Relaxed surfaces of Na2SnB2O6 (R-3)

Miller indices refer to the conventional cell with roughly a = 5.0 Å, c = 16.9 Å. A slab's termination, or an adsorbate's site, needn't be the most stable one. Unless it was free, the lattice is the bulk crystal's, which may come from another functional.

A (0001) slab (4 B, 4 Na, 12 O and 2 Sn atoms), relaxed in r2SCAN:
22
Lattice="4.9723 0 0 -2.4862 4.3062 0 0 0 24.9834" pbc="T T F"
Na 0 0 7.694
O 2.938 0.142 8.506
O 1.14 1.691 8.506
O 3.381 2.474 8.506
B 2.486 1.435 8.565
Sn 0 2.871 9.72
B 0 0 10.938
O -0.454 1.302 10.979
O 1.586 3.262 10.979
O -1.132 4.049 10.979
Na 2.486 1.435 12.053
Na 0 2.871 12.93
B 0 0 14.045
O 3.618 0.257 14.005
O 0.9 1.044 14.005
O 2.94 3.005 14.005
Sn 2.486 1.435 15.263
B 0 2.871 16.419
O -0.895 1.833 16.477
O 1.346 2.615 16.477
O -0.452 4.165 16.477
Na 0 0 17.289
